Relaxed crystal structures

InS (P63mc), relaxed in r2SCAN+rVV10:
{"group": "P6_3mc", "cell": {"a": 3.875, "c": 16.207}, "sites": [["In", "2b", "1/3", "2/3", 0.1641], ["In", "2b", "1/3", "2/3", 0.3362], ["S", "2a", 0, 0, 0.0921], ["S", "2b", "1/3", "2/3", 0.9083]]}

TlIn7S8 (R3m), relaxed in r2SCAN+rVV10:
{"group": "R3m", "cell": {"a": 7.766, "c": 24.332}, "sites": [["Tl", "3a", 0, 0, 0], ["In", "9b", 0.4982, 0.5018, -0.0123], ["In", "3a", 0, 0, 0.1154], ["In", "9b", 0.5012, 0.4988, 0.1025], ["S", "3a", 0, 0, 0.8183], ["S", "9b", 0.5045, 0.4955, 0.82], ["S", "3a", 0, 0, 0.609], ["S", "9b", 0.4988, 0.5012, 0.6083]]}

InSnAsSe (P3m1), relaxed in r2SCAN+rVV10:
{"group": "P3m1", "cell": {"a": 4.119, "c": 8.068}, "sites": [["In", "1a", 0, 0, 0.158], ["As", "1a", 0, 0, 0.4778], ["Sn", "1c", "2/3", "1/3", 0.6389], ["Se", "1b", "1/3", "2/3", 0.0095]]}
